Relaxed structures from a DFT study of these cases:
- an O vacancy with added S near the interface of amorphous SiO2 on amorphous InGaZnO4 (model 2)
- an O vacancy near the interface of amorphous SiO2 on amorphous InGaZnO4 (model 2)

They can include metastable forms and reference structures, such as a clean host or a free molecule. Learned potentials proposed many of the starting structures, and made any amorphous part.

A periodic cell (Ga20In20O149SSi35Zn20, charge +2), relaxed in HSE06:
245
Lattice="11 0 0 0 11 0 0 0 26.7144" pbc="T T T"
In 8.335 5.707 0.048
O 6.932 1.451 0.131
O 3.528 9.112 0.104
In 10.978 9.081 0.081
Zn 8.993 1.192 0.194
Zn 10.713 3.542 0.6
O 7.193 3.934 0.557
O 6.713 6.889 0.746
Zn 5.847 0.108 0.844
O 6.784 9.452 0.935
O 9.717 10.599 0.998
Ga 2.54 10.569 1.061
Zn 2.687 7.62 1.196
O 9.788 7.917 1.387
Zn 2.329 2.618 1.722
O 3.963 6.316 1.732
O 4.225 0.067 1.766
O 9.511 2.444 1.775
O 1.49 9.214 1.807
O 0.973 4.123 2.035
O 1.615 0.894 2.127
O 9.035 5.371 2.071
Zn 10.717 6.566 2.331
In 8.492 9.274 2.278
Zn 10.536 0.782 2.412
In 7.894 3.476 2.597
In 5.743 6.692 2.593
O 1.487 6.871 2.98
O 3.444 3.376 3.052
In 2.839 5.314 3.192
O 6.599 2.082 3.415
Ga 4.553 10.332 3.438
O 7.445 7.694 3.48
Ga 1.632 8.626 3.613
O 8.898 10.862 3.558
O 6.752 5.127 3.686
In 0.052 3.619 3.805
Ga 8.483 6.039 3.805
O 3.526 8.836 3.786
O 6.317 10.238 3.856
Zn 4.809 2.469 4.021
Zn 1.9 0.794 4.152
O 0.175 1.654 4.258
Ga 7.351 0.72 4.425
O 9.15 4.091 4.401
O 4.452 6.329 4.431
O 10.053 6.763 4.411
O 3.83 0.688 4.462
O 0.904 10.013 4.611
Zn 10.064 0.156 5.138
O 1.501 4.653 5.12
Zn 6.836 8.722 5.154
Ga 5.721 5.234 5.363
Ga 3.714 7.784 5.457
O 4.553 3.717 5.642
O 1.775 7.796 5.61
O 8.596 1.399 5.679
Ga 2.751 3.607 6.084
In 0.187 6.343 6.09
O 4.984 9.063 6.122
O 6.64 6.843 6.246
O 8.246 9.61 6.154
O 6.112 1.046 6.277
O 2.424 1.8 6.354
In 8.993 3.321 6.423
O 7.007 4.313 6.441
Ga 1.077 9.459 6.443
In 4.248 0.159 6.476
O 10.946 10.926 6.918
O 3.987 6.673 6.991
O 9.499 5.378 7.095
Zn 7.8 0.471 7.282
Zn 6.097 2.777 7.26
O 10.869 2.954 7.336
O 2.635 9.994 7.274
Ga 0.887 1.419 7.35
Ga 7.73 5.856 7.361
O 10.815 8.316 7.483
Zn 5.487 7.783 7.61
Ga 9.034 8.899 7.586
O 2.667 4.098 7.897
O 7.98 2.371 8.167
Ga 2.942 5.953 8.233
O 1.045 6.114 8.162
Zn 0.607 4.243 8.506
O 4.452 0.612 8.615
O 8.26 7.518 8.591
O 8.338 10.205 8.791
Zn 3.29 2.479 8.908
O 5.323 3.117 9.026
O 1.605 1.418 9.066
O 7.094 5.374 9.077
In 3.53 9.758 9.118
Ga 0.531 7.756 9.212
O 2.457 7.828 9.411
O 5.313 8.553 9.364
O 4.158 5.81 9.695
Ga 8.521 2.754 9.855
Ga 5.62 4.686 9.952
Ga 8.607 6.118 9.96
Zn 9.831 10.594 10.008
O 0.39 9.464 10.086
O 9.843 1.518 10.175
In 7.206 8.922 10.167
In 5.281 1.377 10.395
O 9.233 4.394 10.408
Ga 0.585 1.973 10.467
O 1.008 3.803 10.489
O 10.391 6.875 10.472
Ga 3.342 7.014 10.843
O 3.673 2.664 10.938
O 3.393 10.686 10.995
O 7.261 2.076 11.136
O 6.096 10.549 11.276
O 7.833 7.102 11.368
Zn 10.801 5.023 11.476
O 8.771 9.675 11.521
Ga 2.631 3.932 11.65
In 1.518 10.077 11.706
O 5.957 4.748 11.771
O 2.629 5.734 11.903
O 0.713 0.985 11.986
O 2.925 8.304 12.141
In 7.703 0.348 12.345
In 9.686 7.863 12.398
In 4.491 9.757 12.466
Zn 6.672 3.243 12.754
O 10.998 6.045 13.097
In 6.875 6.191 13.055
O 1.82 3.523 13.193
Zn 1.772 7.007 13.195
O 5.566 8.113 13.225
O 0.376 8.903 13.267
O 6.104 1.542 13.509
O 8.002 4.383 13.729
O 2.163 10.659 13.788
In 1.006 1.722 13.882
O 8.397 7.376 14.028
O 8.569 0.221 14.106
O 10.327 3.133 14.143
O 5.271 10.272 14.394
Si 1.008 9.796 14.517
In 0.853 4.7 14.651
Si 5.451 0.861 14.838
Si 9.024 3.781 14.837
Si 5.379 8.486 14.835
O 10.99 0.005 15.001
S 5.255 6.128 14.97
O 3.971 1.482 15.083
O 2.032 6.483 15.129
Si 9.393 10.708 15.342
O 3.857 8.508 15.412
Si 8.218 7.986 15.529
O 1.655 2.83 15.594
O 9.356 9.126 15.623
O 6.736 8.627 15.714
O 8.153 2.822 15.775
O 1.366 8.901 15.781
O 9.819 4.888 15.864
Si 2.53 7.783 16.013
Si 3.155 2.462 16.091
O 6.356 1.002 16.174
O 4.045 3.79 16.215
O 5.761 5.668 16.463
O 8.947 0.469 16.67
Si 7.777 1.573 16.73
O 8.434 6.909 16.692
Si 4.885 4.575 17.333
Si 9.273 5.661 17.254
O 2.969 1.727 17.49
O 2.766 7.565 17.569
O 5.942 3.689 18.118
O 8.377 4.644 18.087
O 10.473 6.184 18.18
O 7.808 2.045 18.263
O 0.655 0.736 18.373
O 3.859 5.13 18.42
Si 1.937 1.704 18.718
Si 7.415 3.531 18.75
Si 2.66 7.953 19.144
O 1.399 3.166 19.153
O 9.836 9.733 19.292
O 3.06 9.486 19.416
O 1.163 7.582 19.585
Si 10.832 10.998 19.571
Si 10.918 6.579 19.711
O 2.852 1.088 19.897
Si 3.938 5.505 20.003
O 3.656 7.081 20.049
O 7.436 3.68 20.34
O 9.948 1.115 20.352
O 0.293 5.188 20.459
O 9.79 7.425 20.518
Si 2.579 10.61 20.485
Si 1.377 3.981 20.565
O 5.403 5.277 20.568
O 0.986 10.456 20.578
Si 9.323 8.973 20.673
O 2.837 4.641 20.799
O 7.738 9.026 21.035
Si 6.495 4.46 21.411
O 1.087 2.913 21.746
Si 9.431 0.604 21.807
O 7.815 0.546 21.919
O 9.865 9.996 21.868
O 3.22 10.53 21.933
O 5.728 3.366 22.296
O 7.331 5.52 22.254
O 5.677 9.931 22.301
Si 7.269 10.031 22.252
O 10.099 1.575 22.901
Si 4.414 10.645 22.988
Si 0.517 2.327 23.139
O 4.851 1.143 23.382
O 9.601 5.019 23.402
O 8.813 7.431 23.395
Si 8.247 5.912 23.518
Si 5.23 2.677 23.639
O 7.842 9.755 23.751
O 1.408 1.283 24.025
O 3.872 3.38 24.216
O 0.49 3.54 24.187
O 0.916 6.059 24.295
O 3.912 9.919 24.328
Si 8.869 8.686 24.414
Si 10.766 4.932 24.486
O 6.388 2.864 24.768
O 3.211 7.373 24.806
O 7.514 5.65 24.902
O 10.298 9.2 24.872
Si 4.009 8.682 25.343
Si 2.036 6.422 25.398
O 5.586 8.332 25.47
Si 1.178 1.322 25.64
Si 3.414 3.57 25.742
O 8.172 8.181 25.822
O 2.729 5.014 25.945
O 10.208 4.93 26.034
O 10.752 1.877 26.164
O 2.324 2.425 26.288
O 1.508 10.866 26.253
Si 6.308 2.912 26.384
O 1.298 7.2 26.606
Si 6.743 8.235 26.558
O 4.708 3.204 26.697

A periodic cell (Ga20In20O149SSi35Zn20, charge +1, net moment 1 μB), relaxed in HSE06:
245
Lattice="11 0 0 0 11 0 0 0 26.7144" pbc="T T T"
In 8.396 5.704 0.035
In 0.041 9.068 0.05
O 3.572 9.081 0.098
Zn 9.061 1.179 0.212
O 7.007 1.429 0.196
Zn 10.777 3.528 0.612
O 7.258 3.927 0.562
O 6.743 6.871 0.698
Zn 5.923 0.086 0.914
O 6.878 9.44 0.9
O 9.798 10.582 0.981
Ga 2.598 10.54 1.074
Zn 2.738 7.594 1.211
O 9.843 7.894 1.335
Zn 2.402 2.592 1.731
O 4.036 6.288 1.708
O 4.283 0.027 1.784
O 9.577 2.425 1.764
O 1.528 9.193 1.8
O 1.055 4.093 2.026
O 9.121 5.367 2.04
O 1.689 0.873 2.126
Zn 10.795 6.572 2.302
In 8.576 9.272 2.258
Zn 10.617 0.773 2.421
In 7.98 3.47 2.601
In 5.813 6.683 2.572
O 1.567 6.855 2.948
O 3.539 3.356 3.032
In 2.925 5.295 3.188
O 6.683 2.082 3.42
O 7.535 7.689 3.426
Ga 4.636 10.299 3.469
O 9.001 10.86 3.54
O 6.844 5.125 3.645
Ga 1.702 8.613 3.616
O 3.603 8.795 3.723
In 0.162 3.633 3.829
Ga 8.577 6.04 3.781
O 6.431 10.246 3.775
Zn 4.885 2.443 4.03
Zn 1.996 0.808 4.18
O 0.263 1.661 4.245
Ga 7.445 0.719 4.424
O 9.242 4.1 4.373
O 4.531 6.305 4.409
O 10.146 6.774 4.384
O 3.929 0.661 4.486
O 1.003 10.024 4.61
Zn 10.154 0.145 5.14
O 1.618 4.678 5.093
Zn 6.965 8.737 5.101
Ga 5.825 5.217 5.325
Ga 3.803 7.771 5.425
O 4.656 3.716 5.62
O 1.866 7.808 5.562
O 8.696 1.406 5.663
O 5.085 9.081 5.976
Ga 2.861 3.648 6.094
In 0.291 6.391 6.093
O 6.743 6.838 6.134
O 8.385 9.615 6.109
O 6.221 1.019 6.273
O 2.517 1.834 6.311
In 9.099 3.331 6.41
O 7.115 4.31 6.4
In 4.354 0.143 6.521
Ga 1.191 9.489 6.452
O 0.068 10.97 6.906
O 9.62 5.391 7.033
O 4.08 6.722 6.993
Zn 7.918 0.479 7.291
Ga 0.991 1.473 7.33
Zn 6.216 2.766 7.252
O -0.001 3.021 7.281
Ga 7.847 5.896 7.277
O 2.76 9.951 7.291
Zn 5.627 7.834 7.485
O 10.963 8.364 7.491
Ga 9.169 8.921 7.565
O 2.79 4.168 7.885
O 8.089 2.385 8.134
O 1.192 6.2 8.165
Ga 3.081 6.05 8.318
O 8.384 7.492 8.443
Zn 0.758 4.305 8.462
O 4.502 0.636 8.65
O 8.471 10.204 8.773
Zn 3.414 2.538 8.897
O 1.73 1.49 9.026
O 5.413 3.079 9
O 7.192 5.404 8.974
O 5.489 8.747 9.11
In 3.613 9.774 9.192
Ga 0.717 7.811 9.268
O 2.66 7.831 9.586
O 4.249 5.796 9.746
Ga 8.615 2.753 9.836
Ga 5.719 4.689 9.815
Ga 8.737 6.157 9.826
Zn 9.943 10.623 10.028
O 9.984 1.56 10.076
O 0.526 9.508 10.131
In 7.225 9 10.165
O 9.304 4.423 10.34
Ga 0.71 2.033 10.427
O 1.114 3.885 10.437
O 10.5 6.905 10.407
In 5.263 1.345 10.512
O 3.719 2.727 10.952
O 7.382 2.056 11.111
Ga 3.719 7.102 11.065
O 3.508 10.665 11.094
O 7.989 7.182 11.212
O 6.154 10.546 11.315
Zn 10.855 5.069 11.389
O 8.834 9.754 11.513
O 6.142 4.716 11.595
Ga 2.698 4.027 11.65
In 1.593 10.128 11.835
O 0.806 1.049 11.942
O 5.297 7.746 11.904
O 2.829 5.808 12.031
In 7.721 0.378 12.386
In 9.692 7.909 12.354
O 2.771 8.431 12.376
In 4.597 9.613 12.59
Zn 6.8 3.303 12.679
In 6.753 6.35 12.697
O 10.942 6.115 13.016
O 1.709 3.625 13.108
Zn 1.716 7.041 13.175
O 6.059 1.695 13.385
O 0.198 9.011 13.354
O 7.918 4.417 13.836
In 0.986 1.819 13.859
O 8.194 7.366 13.913
O 10.217 3.076 14.02
O 1.812 10.887 14.049
O 8.133 10.875 14.242
S 4.873 5.717 14.264
O 4.919 10.559 14.313
In 0.697 4.749 14.571
Si 5.24 1.082 14.662
Si 0.699 9.891 14.651
Si 8.966 3.704 14.823
O 3.87 1.973 14.906
O 1.747 6.483 15.161
O 10.556 10.89 15.227
Si 7.959 7.729 15.481
Si 8.992 10.513 15.513
O 1.515 3.031 15.585
O 6.371 8.089 15.636
O 3.717 8.151 15.572
O 8.228 2.69 15.809
O 9.846 4.783 15.842
Si 5.021 7.251 15.798
O 8.948 8.93 15.847
O 1.224 8.96 15.844
O 6.062 1.239 16.065
Si 3.035 2.732 16.065
Si 2.217 7.724 16.094
O 3.771 4.129 16.434
O 8.215 6.568 16.572
Si 7.492 1.571 16.722
O 8.456 0.285 16.811
O 4.918 6.394 17.143
Si 9.287 5.554 17.219
O 2.869 1.809 17.363
O 6.164 4.201 17.536
Si 4.702 4.831 17.541
O 2.341 7.447 17.659
O 10.415 6.301 18.094
O 7.403 2.11 18.243
O 8.631 4.473 18.19
O 0.598 0.784 18.38
Si 7.281 3.678 18.581
Si 1.924 1.723 18.657
O 4.037 4.651 18.973
O 1.421 3.173 19.177
Si 2.471 7.863 19.22
O 9.858 9.734 19.285
O 2.897 9.395 19.45
Si 10.79 0.046 19.586
O 2.895 1.029 19.747
Si 10.754 6.523 19.697
O 1.048 7.464 19.843
O 3.589 6.999 19.965
O 6.929 3.959 20.1
O 9.841 1.113 20.365
O 0 5.059 20.358
Si 3.781 5.457 20.353
O 9.606 7.392 20.443
Si 2.545 10.623 20.456
Si 1.177 3.952 20.584
Si 9.258 8.968 20.626
O 0.951 10.589 20.63
O 2.494 4.779 21.027
O 7.674 9.049 20.98
O 5.053 5.399 21.301
Si 6.364 4.495 21.511
O 0.921 2.817 21.707
Si 9.37 0.569 21.826
O 9.813 9.959 21.843
O 3.237 10.597 21.883
O 7.757 0.521 21.953
O 7.447 5.42 22.217
O 5.904 3.191 22.327
O 5.643 9.86 22.317
Si 7.23 9.993 22.252
O 10.045 1.494 22.956
Si 4.391 10.604 22.991
Si 0.47 2.25 23.151
O 8.854 7.395 23.349
O 9.701 5.006 23.377
O 4.883 1.061 23.466
Si 8.326 5.862 23.491
Si 5.326 2.586 23.68
O 7.844 9.692 23.728
O 1.403 1.218 24.005
O 3.984 3.351 24.217
O 0.527 3.482 24.176
O 1.011 5.997 24.293
O 3.833 9.832 24.278
Si 8.905 8.644 24.377
Si 10.842 4.892 24.485
O 6.477 2.781 24.809
O 3.308 7.292 24.831
O 10.33 9.171 24.838
O 7.596 5.59 24.872
Si 4.045 8.646 25.339
Si 2.114 6.362 25.413
O 5.641 8.382 25.44
Si 1.232 1.28 25.633
Si 3.493 3.516 25.74
O 8.217 8.121 25.78
O 2.789 4.947 25.957
O 10.271 4.901 26.022
O 10.821 1.857 26.168
O 2.406 2.36 26.251
O 1.56 10.825 26.25
Si 6.381 2.876 26.423
Si 6.797 8.227 26.529
O 1.363 7.161 26.596
O 4.776 3.159 26.71

A periodic cell (Ga20In20O149SSi35Zn20), relaxed in HSE06:
245
Lattice="11 0 0 0 11 0 0 0 26.7144" pbc="T T T"
In 8.393 5.7 0.034
In 0.038 9.069 0.058
O 3.569 9.08 0.103
Zn 9.057 1.174 0.21
O 7.001 1.422 0.191
Zn 10.769 3.526 0.615
O 7.253 3.922 0.554
O 6.739 6.869 0.694
Zn 5.926 0.089 0.943
O 6.879 9.441 0.896
O 9.794 10.582 0.984
Ga 2.592 10.544 1.083
Zn 2.731 7.594 1.215
O 9.834 7.894 1.335
O 9.561 2.42 1.75
Zn 2.392 2.59 1.737
O 4.032 6.283 1.694
O 4.276 0.027 1.79
O 1.51 9.198 1.792
O 1.045 4.089 2.027
O 9.114 5.362 2.029
O 1.685 0.873 2.134
Zn 10.784 6.572 2.306
In 8.569 9.271 2.265
Zn 10.607 0.777 2.43
In 7.97 3.461 2.599
In 5.805 6.678 2.567
O 1.565 6.86 2.929
O 3.551 3.363 3.005
In 2.92 5.295 3.182
O 6.671 2.075 3.417
O 7.529 7.682 3.421
Ga 4.625 10.294 3.479
O 8.986 10.863 3.538
O 6.834 5.121 3.634
Ga 1.681 8.617 3.612
O 3.582 8.792 3.696
In 0.156 3.642 3.84
Ga 8.57 6.028 3.778
O 6.426 10.246 3.755
Zn 4.873 2.444 4.029
Zn 1.982 0.824 4.213
O 0.238 1.665 4.231
Ga 7.423 0.718 4.442
O 9.225 4.094 4.355
O 4.524 6.306 4.39
O 10.146 6.765 4.362
O 3.925 0.662 4.489
O 0.987 10.031 4.603
Zn 10.131 0.134 5.141
O 1.617 4.689 5.076
Zn 6.963 8.734 5.098
Ga 5.814 5.218 5.322
Ga 3.785 7.773 5.402
O 1.847 7.814 5.543
O 4.637 3.722 5.608
O 8.688 1.404 5.667
O 5.071 9.083 5.925
Ga 2.844 3.658 6.098
In 0.274 6.407 6.1
O 6.725 6.832 6.123
O 8.389 9.607 6.098
O 6.226 1.014 6.257
O 2.471 1.847 6.267
In 9.086 3.33 6.408
O 7.107 4.308 6.382
In 4.365 0.134 6.52
Ga 1.174 9.498 6.452
O 0.053 10.977 6.896
O 9.61 5.385 6.973
O 4.053 6.726 6.961
Zn 6.216 2.769 7.246
Zn 7.921 0.48 7.315
Ga 0.969 1.482 7.325
O 10.988 3.035 7.274
Ga 7.848 5.903 7.271
O 2.753 9.966 7.267
Zn 5.602 7.836 7.461
O 10.948 8.368 7.478
Ga 9.14 8.918 7.581
O 2.772 4.176 7.884
O 8.08 2.385 8.134
O 1.168 6.198 8.164
Ga 3.062 6.068 8.307
O 8.395 7.454 8.412
Zn 0.729 4.305 8.493
O 4.473 0.692 8.628
O 8.426 10.185 8.78
Zn 3.389 2.543 8.896
O 1.708 1.484 9.014
O 5.403 3.115 8.972
O 7.209 5.38 8.956
O 5.494 8.879 8.991
In 3.587 9.822 9.185
Ga 0.692 7.819 9.274
O 2.635 7.87 9.537
O 4.294 5.875 9.681
Ga 8.612 2.77 9.842
Ga 5.719 4.719 9.805
Ga 8.717 6.162 9.844
O 9.959 1.542 10.069
O 0.472 9.513 10.124
Zn 9.864 10.603 10.068
In 7.109 8.998 10.245
O 9.34 4.432 10.296
Ga 0.685 2.003 10.428
O 1.087 3.847 10.445
O 10.48 6.915 10.418
In 5.31 1.428 10.471
O 3.723 2.746 10.922
Ga 3.697 7.148 11.019
O 7.372 2.102 11.108
O 3.432 10.666 11.079
O 7.957 7.18 11.218
O 6.103 10.635 11.31
Zn 10.871 5.091 11.396
O 8.752 9.756 11.541
Ga 2.692 4.032 11.632
O 6.151 4.753 11.567
O 5.32 7.904 11.68
O 2.69 5.836 11.823
In 1.542 10.095 11.834
O 0.795 1.04 11.951
In 7.678 0.425 12.411
In 9.661 7.888 12.392
O 2.775 8.415 12.378
In 4.544 9.66 12.579
Zn 6.785 3.397 12.738
In 6.613 6.453 12.699
O 10.964 6.108 13.035
O 1.792 3.625 13.138
Zn 1.793 6.974 13.191
O 0.168 9.042 13.339
O 6.081 1.749 13.407
O 8.04 4.387 13.805
In 1.049 1.808 13.862
O 8.173 7.395 13.899
O 1.836 10.86 14.041
O 10.296 3.04 14.053
S 4.96 5.721 14.273
O 4.977 10.582 14.287
O 8.19 10.963 14.254
In 0.734 4.732 14.589
Si 5.27 1.104 14.672
Si 0.709 9.879 14.651
Si 9.027 3.674 14.825
O 3.886 1.961 14.931
O 1.782 6.463 15.165
O 10.594 10.886 15.264
Si 7.951 7.739 15.475
Si 9.02 10.53 15.521
O 1.534 3.003 15.605
O 3.747 8.157 15.612
O 6.381 8.093 15.683
O 8.274 2.684 15.828
Si 5.043 7.188 15.752
O 1.235 8.926 15.822
O 8.951 8.945 15.822
O 9.894 4.759 15.863
O 6.092 1.241 16.076
Si 3.053 2.725 16.089
Si 2.258 7.714 16.09
O 3.744 4.123 16.482
O 8.27 6.579 16.554
Si 7.523 1.573 16.732
O 8.482 0.282 16.835
Si 9.314 5.553 17.21
O 4.89 6.422 17.174
O 2.887 1.778 17.377
O 6.173 4.212 17.526
Si 4.713 4.858 17.53
O 2.308 7.439 17.666
O 10.437 6.296 18.104
O 7.421 2.124 18.25
O 8.641 4.492 18.196
O 0.607 0.773 18.39
Si 7.287 3.696 18.568
Si 1.936 1.712 18.661
O 4.078 4.645 18.985
O 1.429 3.163 19.177
Si 2.47 7.854 19.215
O 9.861 9.724 19.294
O 2.895 9.389 19.452
Si 10.795 0.036 19.589
Si 10.766 6.518 19.701
O 2.893 1.023 19.77
O 1.054 7.465 19.869
O 3.587 6.997 19.973
O 6.935 3.972 20.094
Si 3.796 5.455 20.347
O 9.844 1.102 20.368
O 0.014 5.054 20.368
O 9.611 7.381 20.453
Si 2.543 10.609 20.46
Si 1.192 3.948 20.58
Si 9.263 8.956 20.631
O 0.949 10.578 20.641
O 2.511 4.766 21.026
O 7.678 9.039 20.987
O 5.057 5.409 21.318
Si 6.368 4.502 21.502
O 0.93 2.812 21.706
Si 9.375 0.56 21.828
O 9.811 9.95 21.852
O 3.234 10.575 21.891
O 7.761 0.515 21.96
O 7.452 5.422 22.216
O 5.911 3.196 22.322
O 5.646 9.857 22.322
Si 7.234 9.987 22.254
O 10.049 1.489 22.957
Si 4.392 10.601 22.991
Si 0.475 2.246 23.146
O 9.704 4.999 23.377
O 8.864 7.39 23.354
O 4.881 1.064 23.451
Si 8.331 5.859 23.489
Si 5.327 2.588 23.67
O 7.843 9.684 23.733
O 1.406 1.214 24.003
O 3.985 3.351 24.211
O 0.533 3.478 24.173
O 1.011 5.995 24.29
O 3.841 9.841 24.289
Si 8.908 8.64 24.381
Si 10.845 4.888 24.483
O 6.476 2.775 24.803
O 3.304 7.299 24.828
O 10.329 9.172 24.844
O 7.598 5.586 24.869
Si 4.044 8.65 25.345
Si 2.114 6.364 25.41
O 5.639 8.378 25.441
Si 1.232 1.281 25.631
Si 3.492 3.515 25.734
O 8.216 8.115 25.78
O 2.792 4.949 25.948
O 10.272 4.897 26.018
O 10.819 1.854 26.162
O 2.402 2.364 26.245
O 1.563 10.829 26.251
Si 6.378 2.869 26.417
Si 6.796 8.226 26.529
O 1.36 7.16 26.591
O 4.774 3.156 26.702

A periodic cell (Ga20In20O149SSi35Zn20, charge +3, net moment 1 μB), relaxed in HSE06:
245
Lattice="11 0 0 0 11 0 0 0 26.7144" pbc="T T T"
In 8.352 5.725 0.049
O 3.531 9.108 0.103
In 10.986 9.09 0.064
Zn 9.008 1.208 0.185
O 6.949 1.469 0.151
Zn 10.739 3.55 0.582
O 7.202 3.954 0.571
O 6.715 6.893 0.747
Zn 5.855 0.115 0.828
O 6.788 9.458 0.931
Ga 2.549 10.57 1.043
O 9.726 10.609 0.985
Zn 2.691 7.618 1.186
O 9.8 7.923 1.374
Zn 2.354 2.624 1.707
O 3.968 6.321 1.738
O 4.234 0.073 1.756
O 9.544 2.463 1.784
O 1.5 9.219 1.801
O 1 4.133 2.021
O 1.626 0.902 2.109
O 9.054 5.388 2.075
Zn 10.732 6.582 2.322
In 8.505 9.282 2.259
Zn 10.557 0.786 2.393
In 7.915 3.494 2.594
In 5.75 6.702 2.592
O 1.493 6.877 2.993
O 3.44 3.373 3.074
In 2.845 5.317 3.188
O 6.62 2.101 3.414
Ga 4.566 10.346 3.428
O 7.452 7.712 3.476
O 8.922 10.867 3.545
Ga 1.652 8.636 3.603
O 6.77 5.145 3.692
In 0.062 3.616 3.775
Ga 8.496 6.065 3.801
O 3.544 8.848 3.795
O 6.328 10.255 3.864
Zn 4.83 2.479 4.018
Zn 1.92 0.797 4.122
O 0.203 1.661 4.265
Ga 7.386 0.729 4.39
O 9.175 4.108 4.405
O 4.464 6.339 4.441
O 10.055 6.792 4.426
O 3.843 0.7 4.456
O 0.924 10.018 4.607
Zn 10.088 0.17 5.127
O 1.507 4.653 5.126
Zn 6.848 8.735 5.152
Ga 5.739 5.248 5.361
Ga 3.734 7.796 5.462
O 1.796 7.801 5.624
O 8.607 1.408 5.665
O 4.576 3.726 5.651
Ga 2.769 3.607 6.07
In 0.21 6.344 6.077
O 4.998 9.078 6.143
O 8.255 9.627 6.153
O 6.114 1.067 6.303
O 6.658 6.866 6.262
O 2.458 1.804 6.382
In 9.013 3.33 6.41
O 7.026 4.332 6.445
Ga 1.098 9.464 6.434
In 4.258 0.177 6.47
O 10.958 10.927 6.917
O 4.011 6.695 7.01
O 9.522 5.39 7.124
Zn 7.806 0.485 7.259
Ga 0.904 1.418 7.348
Zn 6.103 2.799 7.254
O 2.645 10.016 7.276
O 10.875 2.945 7.351
Ga 7.749 5.866 7.354
O 10.844 8.33 7.498
Zn 5.502 7.808 7.631
Ga 9.075 8.927 7.567
O 2.684 4.093 7.891
O 7.998 2.393 8.16
Ga 2.96 5.938 8.218
O 1.074 6.127 8.176
Zn 0.621 4.256 8.481
O 4.46 0.631 8.64
O 8.295 7.564 8.609
O 8.393 10.245 8.777
Zn 3.302 2.468 8.894
O 5.359 3.134 9.045
O 1.612 1.41 9.075
O 7.097 5.431 9.084
In 3.527 9.778 9.113
Ga 0.555 7.773 9.217
O 2.473 7.858 9.442
O 5.331 8.577 9.413
O 4.144 5.802 9.708
Ga 8.549 2.777 9.835
Ga 5.632 4.715 9.944
Ga 8.63 6.149 9.951
Zn 9.901 10.614 9.976
In 7.274 8.959 10.112
O 0.441 9.475 10.121
O 9.848 1.536 10.204
In 5.308 1.405 10.401
O 9.225 4.419 10.425
Ga 0.596 1.989 10.466
O 1.018 3.822 10.482
O 10.412 6.892 10.484
Ga 3.325 7.003 10.847
O 3.684 2.673 10.942
O 3.433 10.687 11.019
O 7.304 2.098 11.147
O 6.183 10.572 11.271
O 7.861 7.142 11.376
Zn 10.809 5.039 11.466
O 8.838 9.698 11.507
Ga 2.625 3.934 11.642
In 1.561 10.102 11.746
O 5.954 4.797 11.781
O 0.71 0.989 11.982
O 2.663 5.736 11.957
O 2.992 8.3 12.182
In 7.812 0.377 12.33
In 4.623 9.658 12.319
In 9.7 7.884 12.401
Zn 6.732 3.279 12.705
In 6.873 6.266 13.027
O 0.001 6.054 13.104
O 1.782 3.522 13.172
Zn 1.772 7.023 13.221
O 5.665 8.132 13.35
O 0.409 8.866 13.306
O 6.127 1.579 13.474
O 7.992 4.436 13.752
In 0.996 1.722 13.883
O 2.07 10.742 13.854
O 10.281 3.078 14.108
O 8.377 7.373 14.074
O 8.379 10.917 14.176
O 5.191 10.339 14.408
In 0.844 4.7 14.634
S 5.02 5.28 14.596
Si 0.97 9.8 14.562
Si 5.414 0.96 14.782
Si 9.027 3.783 14.824
Si 5.404 8.742 14.851
O 3.921 1.546 14.979
O 10.866 10.919 15.048
O 2.076 6.444 15.16
O 4.008 8.228 15.424
Si 9.287 10.603 15.432
O 1.654 2.887 15.595
Si 8.18 7.89 15.607
O 8.139 2.849 15.777
O 9.887 4.876 15.825
O 6.671 8.496 15.787
O 1.489 8.908 15.773
O 9.285 9.037 15.843
Si 2.581 7.736 16.047
O 6.271 1.07 16.141
Si 3.097 2.37 16.115
O 5.266 5.718 16.098
O 4.104 3.542 16.512
O 8.83 0.477 16.691
Si 7.692 1.613 16.724
O 8.316 6.711 16.693
Si 9.372 5.62 17.249
O 2.792 1.458 17.375
Si 4.837 4.648 17.367
O 2.781 7.584 17.614
O 6.225 4.26 17.983
O 10.531 6.329 18.09
O 7.576 2.107 18.241
O 8.747 4.488 18.175
O 0.539 0.692 18.383
O 3.847 5.193 18.461
Si 1.849 1.627 18.673
Si 7.505 3.637 18.747
O 1.397 3.134 19.067
Si 2.652 7.971 19.195
O 9.787 9.689 19.318
O 3.053 9.5 19.459
O 1.156 7.604 19.632
Si 10.765 10.96 19.608
Si 10.911 6.597 19.68
O 2.798 1.088 19.858
Si 3.894 5.519 20.068
O 3.63 7.096 20.118
O 7.42 3.739 20.327
O 0.252 5.156 20.34
O 9.872 1.083 20.366
Si 1.326 3.941 20.494
O 9.758 7.386 20.507
Si 2.545 10.633 20.508
O 5.342 5.252 20.635
O 0.952 10.457 20.599
Si 9.278 8.93 20.701
O 2.771 4.619 20.776
O 7.695 8.983 21.061
Si 6.482 4.465 21.441
O 1.009 2.882 21.676
Si 9.381 0.576 21.832
O 7.767 0.516 21.936
O 9.826 9.966 21.883
O 3.193 10.614 21.951
O 5.772 3.319 22.303
O 7.307 5.538 22.269
O 5.628 9.907 22.301
Si 7.221 10.001 22.269
O 10.068 1.552 22.909
Si 4.393 10.653 23.007
Si 0.489 2.315 23.107
O 4.88 1.126 23.435
O 9.595 5.029 23.385
O 8.815 7.439 23.393
Si 8.245 5.922 23.523
Si 5.259 2.665 23.659
O 7.799 9.738 23.767
O 1.397 1.287 23.996
O 0.487 3.544 24.135
O 3.9 3.387 24.21
O 0.919 6.059 24.285
O 3.876 9.908 24.327
Si 8.859 8.69 24.416
Si 10.766 4.932 24.464
O 6.413 2.876 24.785
O 3.218 7.36 24.809
O 7.521 5.656 24.909
O 10.284 9.224 24.864
Si 4.008 8.675 25.341
Si 2.036 6.416 25.393
O 5.589 8.342 25.464
Si 1.184 1.324 25.617
Si 3.426 3.571 25.733
O 8.177 8.173 25.828
O 2.725 5.006 25.94
O 10.213 4.924 26.015
O 10.763 1.888 26.149
O 1.511 10.868 26.237
O 2.338 2.418 26.266
Si 6.32 2.928 26.4
O 1.298 7.199 26.6
Si 6.743 8.237 26.556
O 4.715 3.212 26.701
